Relaxed structures from a DFT study of S on Si's site at the single Shockley stacking fault (3,1) on (0001) in SiC (P63mc); 4H polytype

They can include metastable forms, forms that only their symmetry keeps from distorting, and reference structures, such as a clean host or a free molecule. Many lattices were held, and may come from another functional. Learned potentials proposed many of the starting structures, and made any amorphous part.

A periodic cell with the fault and a point defect at one site (144 C, 1 S and 143 Si atoms), relaxed in r2SCAN:
288
Lattice="9.2277 -5.3276 0 0 10.6552 0 -1.538 -0.8879 30.2142" pbc="T T T"
Si 7.69 -2.663 0.004
Si 3.16 -0.048 0.003
Si 6.16 0.001 0.006
Si 7.702 2.662 -0.003
Si 0.013 5.327 0.001
Si 3.084 5.319 -0.003
Si 6.159 5.318 0
Si 4.617 7.985 0.006
C 3.407 -0.191 1.75
C 4.644 -2.741 1.898
C 7.681 -2.659 1.899
C 6.234 0.012 1.899
C -0.04 0.052 1.937
C 4.625 2.645 1.889
C 1.474 2.672 1.937
C 7.716 2.685 1.893
C 0.024 5.34 1.896
C 3.071 5.295 1.893
C 6.153 5.302 1.895
C 1.56 7.992 1.889
Si 7.633 -4.415 2.539
Si 3.134 -1.79 2.479
Si 6.142 -1.77 2.507
Si 4.655 0.845 2.479
Si 7.729 0.903 2.518
Si 3.099 3.527 2.524
Si 6.16 3.539 2.515
Si -0.05 3.588 2.539
Si 1.553 6.215 2.515
Si 4.621 6.175 2.518
Si 0.033 8.872 2.525
S 1.334 1.006 2.611
C 7.657 -4.429 4.418
C 3.071 -1.77 4.388
C 6.138 -1.768 4.403
C 1.455 0.936 4.411
C 4.606 0.889 4.388
C 7.687 0.903 4.408
C -0.026 3.574 4.418
C 3.064 3.553 4.403
C 6.143 3.554 4.404
C 1.531 6.221 4.404
C 4.599 6.21 4.408
C -0.007 8.889 4.403
Si 6.122 -3.541 5.041
Si 1.534 -0.9 5.014
Si 4.6 -0.88 5.025
Si 7.665 -0.868 5.041
Si 3.084 1.785 5.014
Si 6.14 1.78 5.029
Si 1.523 4.45 5.037
Si 4.606 4.442 5.038
Si 7.673 4.447 5.037
Si -0.006 7.108 5.038
Si 3.066 7.111 5.029
Si -0.069 1.815 5.065
C 6.132 -3.543 6.933
C 1.525 -0.869 6.909
C 4.601 -0.881 6.923
C 7.672 -0.876 6.933
C -0.028 1.792 6.944
C 3.052 1.777 6.909
C 6.136 1.783 6.926
C 1.523 4.447 6.929
C 4.599 4.443 6.929
C 7.675 4.448 6.929
C -0.011 7.113 6.93
C 3.061 7.112 6.926
Si 3.065 -1.766 7.545
Si 1.517 0.9 7.549
Si 4.599 0.892 7.545
Si 3.06 3.557 7.547
Si -0.013 8.89 7.547
Si 7.667 -4.432 7.561
Si 6.135 -1.767 7.554
Si 7.675 0.899 7.553
Si -0.018 3.567 7.56
Si 6.138 3.557 7.553
Si 1.526 6.225 7.553
Si 4.596 6.222 7.553
C 7.675 -4.434 9.444
C 3.062 -1.767 9.433
C 6.138 -1.768 9.441
C 1.525 0.895 9.435
C 4.599 0.896 9.433
C 7.678 0.897 9.44
C -0.013 3.561 9.444
C 3.063 3.555 9.435
C 6.14 3.558 9.439
C 1.526 6.222 9.439
C 4.6 6.221 9.44
C -0.009 8.888 9.435
Si 4.601 -2.657 10.069
Si 7.677 -2.656 10.073
Si -0.012 0.007 10.07
Si 3.064 0.007 10.068
Si 6.139 0.008 10.069
Si 1.526 2.671 10.07
Si 4.602 2.67 10.069
Si 7.679 2.672 10.069
Si -0.012 5.336 10.073
Si 3.064 5.332 10.069
Si 6.138 5.333 10.073
Si 1.527 7.998 10.069
C 4.604 -2.658 11.963
C 7.681 -2.658 11.965
C -0.008 0.006 11.963
C 3.067 0.005 11.961
C 6.143 0.006 11.963
C 1.529 2.669 11.963
C 4.605 2.669 11.962
C 7.682 2.67 11.963
C -0.009 5.334 11.965
C 3.067 5.332 11.963
C 6.142 5.333 11.965
C 1.53 7.997 11.962
Si 7.681 -4.435 12.589
Si 3.068 -1.77 12.588
Si 6.143 -1.77 12.588
Si 1.53 0.893 12.588
Si 4.605 0.893 12.588
Si 7.682 0.894 12.588
Si -0.008 3.557 12.589
Si 3.068 3.556 12.588
Si 6.144 3.557 12.588
Si 1.53 6.221 12.588
Si 4.605 6.22 12.588
Si -0.007 8.885 12.588
C 7.685 -4.436 14.476
C 3.071 -1.772 14.475
C 6.146 -1.772 14.476
C 1.533 0.892 14.476
C 4.609 0.892 14.475
C 7.685 0.892 14.476
C -0.005 3.556 14.476
C 3.071 3.555 14.476
C 6.147 3.555 14.476
C 1.533 6.22 14.476
C 4.608 6.22 14.476
C -0.005 8.883 14.476
Si 6.147 -3.548 15.102
Si 1.533 -0.884 15.102
Si 4.609 -0.884 15.102
Si 7.685 -0.884 15.102
Si -0.005 1.779 15.102
Si 3.071 1.779 15.102
Si 6.147 1.779 15.102
Si 1.534 4.443 15.102
Si 4.609 4.443 15.102
Si 7.685 4.443 15.102
Si -0.004 7.107 15.102
Si 3.071 7.107 15.102
C 6.149 -3.55 16.989
C 1.536 -0.886 16.99
C 4.612 -0.886 16.99
C 7.688 -0.886 16.989
C -0.002 1.778 16.989
C 3.074 1.778 16.989
C 6.15 1.778 16.989
C 1.536 4.442 16.989
C 4.612 4.442 16.989
C 7.688 4.442 16.989
C -0.002 7.105 16.989
C 3.074 7.105 16.99
Si 4.612 -2.662 17.621
Si 7.688 -2.662 17.62
Si -0.002 0.002 17.621
Si 3.074 0.002 17.621
Si 6.15 0.002 17.621
Si 1.536 2.665 17.621
Si 4.612 2.665 17.621
Si 7.688 2.665 17.621
Si -0.002 5.329 17.621
Si 3.074 5.329 17.621
Si 6.15 5.329 17.62
Si 1.536 7.993 17.621
C 4.615 -2.664 19.513
C 7.691 -2.664 19.512
C 0.001 0 19.513
C 3.077 0 19.513
C 6.153 0 19.513
C 1.539 2.664 19.513
C 4.615 2.664 19.513
C 7.691 2.664 19.513
C 0.001 5.328 19.513
C 3.077 5.328 19.513
C 6.153 5.328 19.512
C 1.539 7.992 19.513
Si 6.153 -3.552 20.143
Si 1.539 -0.888 20.143
Si 4.615 -0.888 20.143
Si 7.691 -0.888 20.143
Si 0.001 1.776 20.143
Si 3.077 1.776 20.143
Si 6.153 1.776 20.143
Si 1.539 4.44 20.143
Si 4.615 4.44 20.143
Si 7.691 4.44 20.143
Si 0.001 7.103 20.143
Si 3.077 7.103 20.143
C 6.156 -3.554 22.035
C 1.541 -0.89 22.035
C 4.617 -0.89 22.035
C 7.693 -0.891 22.034
C 0.003 1.774 22.035
C 3.079 1.775 22.035
C 6.155 1.774 22.035
C 1.542 4.438 22.035
C 4.618 4.438 22.034
C 7.693 4.438 22.035
C 0.003 7.102 22.035
C 3.08 7.102 22.035
Si 4.618 -2.666 22.661
Si 7.693 -2.666 22.662
Si 0.003 -0.002 22.66
Si 3.08 -0.002 22.66
Si 6.157 -0.003 22.66
Si 1.542 2.662 22.661
Si 4.618 2.663 22.66
Si 7.693 2.662 22.661
Si 0.003 5.325 22.66
Si 3.081 5.325 22.66
Si 6.156 5.326 22.662
Si 1.541 7.989 22.66
C 4.622 -2.667 24.547
C 7.696 -2.668 24.549
C 0.006 -0.003 24.547
C 3.083 -0.002 24.546
C 6.161 -0.004 24.546
C 1.544 2.661 24.547
C 4.621 2.663 24.546
C 7.696 2.662 24.547
C 0.005 5.323 24.546
C 3.085 5.323 24.546
C 6.159 5.325 24.549
C 1.544 7.987 24.546
Si 7.698 -4.444 25.183
Si 3.084 -1.78 25.176
Si 6.159 -1.779 25.181
Si 1.544 0.885 25.179
Si 4.625 0.886 25.174
Si 7.698 0.886 25.18
Si 0.006 3.548 25.18
Si 3.082 3.547 25.18
Si 6.159 3.55 25.18
Si 1.546 6.208 25.174
Si 4.621 6.212 25.181
Si 0.007 8.877 25.179
C 7.702 -4.446 27.08
C 3.085 -1.78 27.065
C 6.161 -1.781 27.077
C 1.547 0.883 27.071
C 4.631 0.886 27.06
C 7.701 0.887 27.075
C 0.007 3.546 27.075
C 3.083 3.543 27.075
C 6.16 3.55 27.075
C 1.549 6.202 27.06
C 4.623 6.211 27.077
C 0.009 8.875 27.071
Si 4.619 -2.666 27.7
Si 7.698 -2.67 27.701
Si 0.016 -0.009 27.705
Si 3.095 0.001 27.683
Si 6.163 -0.002 27.697
Si 1.543 2.655 27.699
Si 4.624 2.657 27.695
Si 7.7 2.665 27.699
Si 0.012 5.324 27.695
Si 3.084 5.32 27.697
Si 6.162 5.324 27.701
Si 1.547 7.975 27.683
C 3.108 0.01 29.547
C 1.546 7.96 29.547
C 4.619 -2.666 29.587
C 7.701 -2.673 29.597
C 0.035 -0.019 29.606
C 6.169 -0.002 29.583
C 1.539 2.653 29.596
C 4.625 2.658 29.584
C 7.7 2.669 29.596
C 0.011 5.322 29.584
C 3.087 5.315 29.583
C 6.166 5.323 29.597
Si -1.509 -0.879 30.206
Si 0.008 1.747 30.206
Si 3.087 1.761 30.207
Si 0.019 7.103 30.207

A periodic cell with the fault and a point defect at one site (144 C, 1 S and 143 Si atoms), relaxed in r2SCAN:
288
Lattice="9.2277 -5.3276 0 0 10.6552 0 -1.538 -0.8879 30.2142" pbc="T T T"
Si 4.621 -2.666 0.016
Si 7.705 -2.65 0.038
Si 3.083 -0.017 0.038
Si 6.154 0.001 0.012
Si 1.526 2.678 0.038
Si 4.611 2.662 0.016
Si 7.673 2.669 0.038
Si 0.002 5.335 0.016
Si 3.078 5.328 0.012
Si 6.148 5.311 0.037
Si 1.558 7.997 0.038
C 4.617 -2.663 1.905
C 7.694 -2.664 1.913
C 3.075 0 1.913
C 6.153 0.001 1.902
C 1.537 2.663 1.913
C 4.614 2.665 1.905
C 7.692 2.669 1.913
C 0.002 5.33 1.905
C 3.078 5.329 1.902
C 6.157 5.327 1.912
C 1.54 7.996 1.913
C 0.002 0.001 2.004
Si 7.729 -4.46 2.535
Si 3.076 -1.774 2.539
Si 6.156 -1.777 2.534
Si 1.502 0.868 2.535
Si 4.612 0.888 2.534
Si 7.692 0.893 2.534
Si 0.002 3.552 2.539
Si 3.075 3.55 2.534
Si 6.155 3.554 2.539
Si 1.539 6.22 2.534
Si 4.619 6.216 2.534
Si 0.002 8.924 2.535
C 7.678 -4.431 4.435
C 3.077 -1.775 4.421
C 6.151 -1.774 4.419
C 1.552 0.896 4.435
C 4.617 0.89 4.419
C 7.691 0.887 4.419
C 0.001 3.552 4.421
C 3.079 3.554 4.419
C 6.154 3.553 4.421
C 1.539 6.215 4.419
C 4.613 6.218 4.419
C 0.001 8.865 4.435
Si 4.614 -0.886 5.049
Si 7.69 -0.888 5.049
Si 6.154 1.777 5.049
Si 1.54 4.439 5.049
Si 4.616 4.442 5.049
Si 3.075 7.104 5.049
Si 6.151 -3.55 5.056
Si 1.534 -0.884 5.05
Si 0.001 1.771 5.05
Si 3.078 1.778 5.056
Si 7.696 4.443 5.05
Si 0.001 7.103 5.055
C 6.146 -3.549 6.948
C 1.538 -0.888 6.945
C 4.613 -0.886 6.942
C 7.688 -0.889 6.942
C 0 1.777 6.945
C 3.081 1.779 6.948
C 6.153 1.776 6.942
C 1.539 4.439 6.942
C 4.614 4.441 6.942
C 7.689 4.439 6.945
C 0 7.098 6.948
C 3.074 7.103 6.942
Si 7.688 -4.439 7.564
Si 3.075 -1.775 7.564
Si 6.15 -1.775 7.566
Si 1.539 0.889 7.563
Si 4.615 0.889 7.566
Si 7.69 0.886 7.566
Si 0 3.551 7.564
Si 3.077 3.553 7.566
Si 6.152 3.552 7.564
Si 1.537 6.214 7.566
Si 4.612 6.217 7.566
Si 0 8.878 7.564
C 7.689 -4.44 9.452
C 3.076 -1.776 9.452
C 6.151 -1.775 9.453
C 1.538 0.888 9.452
C 4.614 0.888 9.453
C 7.688 0.887 9.453
C -0.001 3.552 9.452
C 3.075 3.553 9.453
C 6.151 3.551 9.452
C 1.538 6.215 9.453
C 4.612 6.215 9.453
C -0.001 8.879 9.452
Si 4.613 -2.664 10.08
Si 7.689 -2.664 10.08
Si -0.001 0 10.079
Si 3.075 0 10.08
Si 6.151 0 10.082
Si 1.537 2.664 10.08
Si 4.613 2.664 10.08
Si 7.689 2.664 10.08
Si -0.001 5.328 10.08
Si 3.075 5.328 10.082
Si 6.151 5.328 10.08
Si 1.537 7.991 10.08
C 4.613 -2.664 11.974
C 7.689 -2.664 11.973
C -0.001 0 11.973
C 3.075 0 11.973
C 6.151 0 11.975
C 1.537 2.664 11.973
C 4.613 2.664 11.974
C 7.689 2.664 11.973
C -0.001 5.328 11.974
C 3.075 5.328 11.975
C 6.151 5.327 11.973
C 1.537 7.991 11.974
Si 7.689 -4.44 12.594
Si 3.075 -1.776 12.594
Si 6.151 -1.776 12.595
Si 1.537 0.888 12.594
Si 4.613 0.888 12.595
Si 7.689 0.888 12.595
Si -0.001 3.552 12.594
Si 3.075 3.552 12.595
Si 6.151 3.552 12.594
Si 1.537 6.216 12.595
Si 4.613 6.215 12.595
Si -0.001 8.879 12.594
C 7.689 -4.44 14.482
C 3.075 -1.776 14.483
C 6.151 -1.776 14.483
C 1.537 0.888 14.482
C 4.613 0.888 14.483
C 7.689 0.888 14.483
C -0.001 3.552 14.483
C 3.075 3.552 14.483
C 6.151 3.552 14.483
C 1.537 6.216 14.483
C 4.613 6.216 14.483
C -0.001 8.88 14.482
Si 6.151 -3.552 15.105
Si 1.537 -0.888 15.105
Si 4.613 -0.888 15.105
Si 7.689 -0.888 15.105
Si -0.001 1.776 15.105
Si 3.075 1.776 15.105
Si 6.151 1.776 15.105
Si 1.537 4.44 15.105
Si 4.613 4.44 15.105
Si 7.689 4.44 15.105
Si -0.001 7.104 15.105
Si 3.075 7.104 15.105
C 6.152 -3.552 16.993
C 1.538 -0.887 16.993
C 4.614 -0.888 16.993
C 7.69 -0.888 16.993
C 0 1.776 16.993
C 3.076 1.776 16.993
C 6.152 1.776 16.993
C 1.538 4.44 16.993
C 4.614 4.44 16.993
C 7.69 4.44 16.994
C 0 7.104 16.993
C 3.076 7.104 16.993
Si 4.614 -2.664 17.62
Si 7.69 -2.664 17.621
Si 0 0 17.621
Si 3.076 0 17.62
Si 6.152 0 17.621
Si 1.538 2.664 17.62
Si 4.614 2.664 17.621
Si 7.69 2.664 17.621
Si 0 5.328 17.62
Si 3.076 5.328 17.62
Si 6.152 5.328 17.621
Si 1.538 7.992 17.621
C 4.614 -2.664 19.513
C 7.69 -2.663 19.513
C 0 0 19.514
C 3.076 0 19.513
C 6.152 0 19.513
C 1.538 2.664 19.513
C 4.614 2.664 19.513
C 7.69 2.664 19.514
C 0 5.328 19.513
C 3.076 5.328 19.513
C 6.152 5.328 19.514
C 1.539 7.992 19.513
Si 6.152 -3.551 20.139
Si 1.538 -0.888 20.14
Si 4.614 -0.888 20.139
Si 7.69 -0.887 20.139
Si 0 1.777 20.139
Si 3.075 1.776 20.139
Si 6.151 1.776 20.139
Si 1.538 4.44 20.139
Si 4.613 4.44 20.14
Si 7.69 4.44 20.139
Si 0 7.104 20.139
Si 3.077 7.103 20.139
C 6.153 -3.551 22.032
C 1.539 -0.888 22.032
C 4.614 -0.888 22.031
C 7.69 -0.885 22.032
C 0 1.777 22.032
C 3.074 1.775 22.032
C 6.151 1.776 22.032
C 1.538 4.44 22.031
C 4.613 4.439 22.032
C 7.69 4.44 22.032
C 0.001 7.104 22.032
C 3.078 7.103 22.032
Si 4.615 -2.662 22.654
Si 7.69 -2.66 22.653
Si 0.001 0.001 22.652
Si 3.077 -0.001 22.654
Si 6.151 0 22.654
Si 1.538 2.666 22.654
Si 4.611 2.662 22.653
Si 7.69 2.664 22.652
Si 0.002 5.328 22.654
Si 3.075 5.327 22.654
Si 6.152 5.328 22.652
Si 1.541 7.99 22.653
C 4.615 -2.661 24.542
C 7.691 -2.658 24.539
C 0.002 0.001 24.54
C 3.079 -0.001 24.542
C 6.15 0 24.542
C 1.538 2.667 24.542
C 4.61 2.662 24.539
C 7.69 2.662 24.54
C 0.003 5.327 24.542
C 3.075 5.327 24.542
C 6.151 5.329 24.54
C 1.543 7.989 24.539
Si 7.691 -4.432 25.16
Si 3.078 -1.776 25.175
Si 6.153 -1.774 25.175
Si 1.544 0.892 25.166
Si 4.614 0.888 25.175
Si 7.691 0.882 25.166
Si 6.147 3.549 25.16
Si 0.001 3.554 25.175
Si 3.076 3.552 25.175
Si 1.54 6.215 25.175
Si 4.609 6.219 25.166
Si 0.007 8.876 25.16
C 7.691 -4.423 27.049
C 6.14 3.545 27.05
C 0.015 8.873 27.049
C 3.08 -1.776 27.073
C 6.153 -1.773 27.073
C 1.546 0.893 27.054
C 4.613 0.887 27.073
C 7.691 0.881 27.054
C 0.002 3.555 27.073
C 3.075 3.552 27.073
C 1.541 6.215 27.073
C 4.609 6.22 27.054
Si -0.001 0 27.64
Si 7.691 2.667 27.64
Si 6.155 5.327 27.64
Si 4.619 -2.666 27.694
Si 7.691 -2.658 27.692
Si 3.073 0 27.694
Si 6.154 0.005 27.693
Si 1.536 2.661 27.694
Si 4.611 2.662 27.692
Si 0 5.333 27.694
Si 3.082 5.327 27.693
Si 1.543 7.99 27.692
C 0.025 0.015 29.541
C 7.691 2.637 29.541
C 6.13 5.342 29.541
C 4.624 -2.674 29.586
C 7.691 -2.663 29.588
C 3.064 -0.001 29.587
C 6.159 0.014 29.586
C 1.531 2.653 29.586
C 4.616 2.665 29.588
S 7.691 4.44 29.615
C -0.004 5.342 29.586
C 3.091 5.327 29.586
C 1.539 7.993 29.588

A periodic cell with the fault and a point defect at one site (144 C, 1 S and 143 Si atoms), relaxed in r2SCAN:
288
Lattice="9.2277 -5.3276 0 0 10.6552 0 -1.538 -0.8879 30.2142" pbc="T T T"
Si 4.619 -2.66 -0.001
Si 7.722 -2.645 0.008
Si 7.65 2.641 0.011
Si 0.005 5.331 -0.001
Si 6.112 5.305 0.011
Si 1.57 8.011 0.008
S 8.737 5.044 0.19
C 4.609 -2.666 1.895
C 7.69 -2.673 1.898
C -0.049 -0.028 1.902
C 3.079 -0.005 1.877
C 6.149 -0.01 1.893
C 7.672 2.642 1.9
C 1.535 2.67 1.877
C 4.605 2.66 1.887
C -0.005 5.324 1.895
C 3.065 5.331 1.893
C 6.124 5.324 1.901
C 1.53 7.997 1.897
Si 7.633 -4.434 2.546
Si 3.074 -1.769 2.513
Si 6.144 -1.779 2.516
Si 1.553 0.897 2.459
Si 4.608 0.883 2.507
Si 7.68 0.869 2.522
Si 0.005 3.547 2.514
Si 6.136 3.543 2.518
Si 3.068 3.55 2.507
Si 1.531 6.211 2.516
Si 4.592 6.217 2.522
Si -0.024 8.827 2.545
C 7.678 -4.445 4.414
C 3.069 -1.778 4.402
C 6.146 -1.781 4.405
C 1.517 0.876 4.37
C 4.606 0.883 4.398
C 7.681 0.88 4.409
C -0.006 3.548 4.402
C 3.067 3.548 4.398
C 6.142 3.547 4.406
C 1.53 6.214 4.405
C 4.603 6.213 4.409
C -0.011 8.873 4.414
Si 6.137 -3.553 5.042
Si 1.533 -0.89 5.028
Si 4.607 -0.89 5.033
Si 7.683 -0.894 5.037
Si -0.005 1.773 5.028
Si 3.063 1.769 5.019
Si 6.141 1.77 5.035
Si 1.532 4.436 5.033
Si 4.603 4.435 5.035
Si 7.676 4.432 5.042
Si -0.009 7.092 5.042
Si 3.067 7.102 5.037
C 6.145 -3.555 6.932
C 1.531 -0.889 6.923
C 4.608 -0.891 6.926
C 7.684 -0.892 6.929
C -0.005 1.772 6.923
C 3.066 1.771 6.918
C 6.145 1.772 6.928
C 1.532 4.437 6.926
C 4.607 4.436 6.928
C 7.682 4.436 6.931
C -0.006 7.1 6.931
C 3.069 7.102 6.929
Si 1.532 0.885 7.55
Si 4.606 0.885 7.549
Si 3.069 3.547 7.549
Si 7.685 -4.442 7.552
Si 3.07 -1.777 7.551
Si 6.146 -1.778 7.554
Si 7.683 0.884 7.553
Si -0.005 3.548 7.551
Si 6.144 3.548 7.554
Si 1.533 6.212 7.554
Si 4.607 6.212 7.554
Si -0.005 8.877 7.552
C 7.688 -4.44 9.439
C 3.073 -1.776 9.438
C 6.149 -1.776 9.44
C 1.535 0.887 9.437
C 4.61 0.888 9.437
C 7.687 0.887 9.44
C 3.073 3.55 9.437
C -0.002 3.551 9.438
C 6.149 3.551 9.44
C 1.535 6.214 9.44
C 4.611 6.215 9.44
C -0.002 8.879 9.439
Si 4.611 -2.664 10.071
Si 7.688 -2.664 10.071
Si -0.002 0 10.07
Si 3.073 0 10.07
Si 6.149 0 10.07
Si 1.536 2.663 10.07
Si 4.611 2.663 10.07
Si 7.688 2.664 10.07
Si -0.002 5.327 10.071
Si 3.074 5.326 10.07
Si 6.15 5.327 10.071
Si 1.536 7.991 10.071
C 4.615 -2.663 11.964
C 7.691 -2.662 11.964
C 0.001 0.001 11.963
C 3.077 0.002 11.963
C 6.152 0.002 11.964
C 1.539 2.665 11.963
C 4.615 2.665 11.963
C 7.691 2.665 11.963
C 0.001 5.329 11.964
C 3.077 5.328 11.963
C 6.153 5.329 11.963
C 1.539 7.993 11.964
Si 7.692 -4.438 12.588
Si 3.077 -1.774 12.588
Si 6.153 -1.774 12.588
Si 1.539 0.89 12.589
Si 4.615 0.89 12.589
Si 7.691 0.89 12.588
Si 0.002 3.553 12.588
Si 3.077 3.553 12.589
Si 6.153 3.553 12.588
Si 1.54 6.217 12.588
Si 4.615 6.217 12.588
Si 0.002 8.881 12.589
C 7.695 -4.437 14.476
C 3.081 -1.773 14.476
C 6.157 -1.773 14.476
C 1.543 0.891 14.476
C 4.619 0.891 14.476
C 7.695 0.891 14.476
C 0.005 3.555 14.476
C 3.081 3.555 14.476
C 6.157 3.555 14.476
C 1.543 6.219 14.476
C 4.619 6.219 14.476
C 0.005 8.883 14.476
Si 6.157 -3.548 15.102
Si 1.544 -0.884 15.102
Si 4.619 -0.885 15.102
Si 7.695 -0.884 15.102
Si 0.006 1.779 15.102
Si 3.081 1.779 15.103
Si 6.157 1.779 15.102
Si 1.543 4.443 15.102
Si 4.619 4.443 15.102
Si 7.695 4.443 15.102
Si 0.006 7.107 15.102
Si 3.081 7.107 15.102
C 6.16 -3.547 16.989
C 1.547 -0.883 16.99
C 4.623 -0.883 16.99
C 7.698 -0.883 16.989
C 0.008 1.781 16.99
C 3.084 1.781 16.99
C 6.16 1.781 16.99
C 1.546 4.444 16.99
C 4.622 4.444 16.99
C 7.698 4.444 16.99
C 0.008 7.108 16.989
C 3.084 7.108 16.989
Si 4.623 -2.659 17.621
Si 7.699 -2.659 17.621
Si 0.009 0.005 17.62
Si 3.085 0.005 17.621
Si 6.161 0.005 17.621
Si 1.547 2.669 17.621
Si 4.623 2.669 17.621
Si 7.699 2.669 17.621
Si 0.009 5.333 17.62
Si 3.085 5.333 17.621
Si 6.161 5.333 17.621
Si 1.547 7.996 17.621
C 4.625 -2.658 19.513
C 7.7 -2.658 19.513
C 0.011 0.006 19.512
C 3.087 0.006 19.513
C 6.163 0.006 19.513
C 1.549 2.67 19.513
C 4.625 2.67 19.513
C 7.7 2.67 19.513
C 0.011 5.334 19.513
C 3.087 5.334 19.513
C 6.163 5.333 19.513
C 1.549 7.997 19.512
Si 6.163 -3.546 20.143
Si 1.549 -0.882 20.142
Si 4.626 -0.882 20.143
Si 7.701 -0.882 20.143
Si 0.011 1.782 20.142
Si 3.087 1.782 20.142
Si 6.163 1.782 20.143
Si 1.549 4.447 20.143
Si 4.625 4.446 20.143
Si 7.701 4.446 20.143
Si 0.011 7.11 20.143
Si 3.087 7.11 20.143
C 6.165 -3.545 22.036
C 1.552 -0.881 22.033
C 4.629 -0.882 22.035
C 7.703 -0.881 22.035
C 0.013 1.783 22.033
C 3.089 1.783 22.034
C 6.165 1.783 22.036
C 1.551 4.449 22.035
C 4.627 4.447 22.036
C 7.703 4.447 22.035
C 0.013 7.111 22.036
C 3.089 7.111 22.035
Si 4.628 -2.658 22.661
Si 7.704 -2.657 22.66
Si 0.015 0.008 22.659
Si 3.091 0.006 22.658
Si 6.167 0.007 22.661
Si 1.551 2.673 22.658
Si 4.627 2.671 22.66
Si 7.703 2.671 22.66
Si 0.013 5.336 22.661
Si 3.089 5.336 22.661
Si 6.166 5.335 22.66
Si 1.551 7.999 22.66
C 4.629 -2.658 24.55
C 7.705 -2.656 24.546
C 0.019 0.011 24.542
C 3.094 0.006 24.541
C 6.169 0.008 24.548
C 1.552 2.677 24.541
C 4.628 2.672 24.547
C 7.706 2.674 24.549
C 0.013 5.338 24.55
C 3.091 5.338 24.548
C 6.169 5.336 24.548
C 1.553 8.001 24.546
Si 7.713 -4.432 25.179
Si 3.091 -1.768 25.179
Si 6.168 -1.769 25.179
Si 1.56 0.9 25.174
Si 4.629 0.894 25.176
Si 7.704 0.9 25.181
Si 0.015 3.561 25.179
Si 3.089 3.562 25.177
Si 6.166 3.56 25.174
Si 1.552 6.226 25.179
Si 4.631 6.222 25.181
Si 0.019 8.895 25.179
C 1.565 0.904 27.048
C 7.716 -4.432 27.07
C 3.092 -1.77 27.073
C 6.167 -1.768 27.072
C 4.631 0.894 27.067
C 7.702 0.904 27.085
C 0.013 3.563 27.073
C 3.09 3.564 27.068
C 6.165 3.56 27.075
C 1.552 6.225 27.072
C 4.635 6.218 27.085
C 0.02 8.898 27.07
Si 4.63 -2.658 27.697
Si 7.705 -2.659 27.697
Si 0.034 0.02 27.737
Si 3.089 0.01 27.695
Si 6.162 0.006 27.699
Si 1.553 2.67 27.695
Si 4.617 2.666 27.691
Si 7.715 2.693 27.67
Si 0.014 5.339 27.697
Si 3.086 5.333 27.699
Si 6.189 5.335 27.67
Si 1.55 8.002 27.697
C 0.109 0.063 29.546
C 4.631 -2.681 29.586
C 7.707 -2.658 29.584
C 3.109 -0.008 29.582
C 6.156 -0.014 29.586
C 7.667 2.625 29.581
C 1.547 2.697 29.582
C 4.6 2.656 29.574
C 3.066 5.338 29.586
C 6.107 5.327 29.581
C -0.006 5.351 29.586
C 1.552 8.003 29.584
Si 1.526 -0.855 30.184
Si 4.624 -0.897 30.21
Si 0.022 1.75 30.184
Si 3.065 1.77 30.199
Si 1.535 4.453 30.21
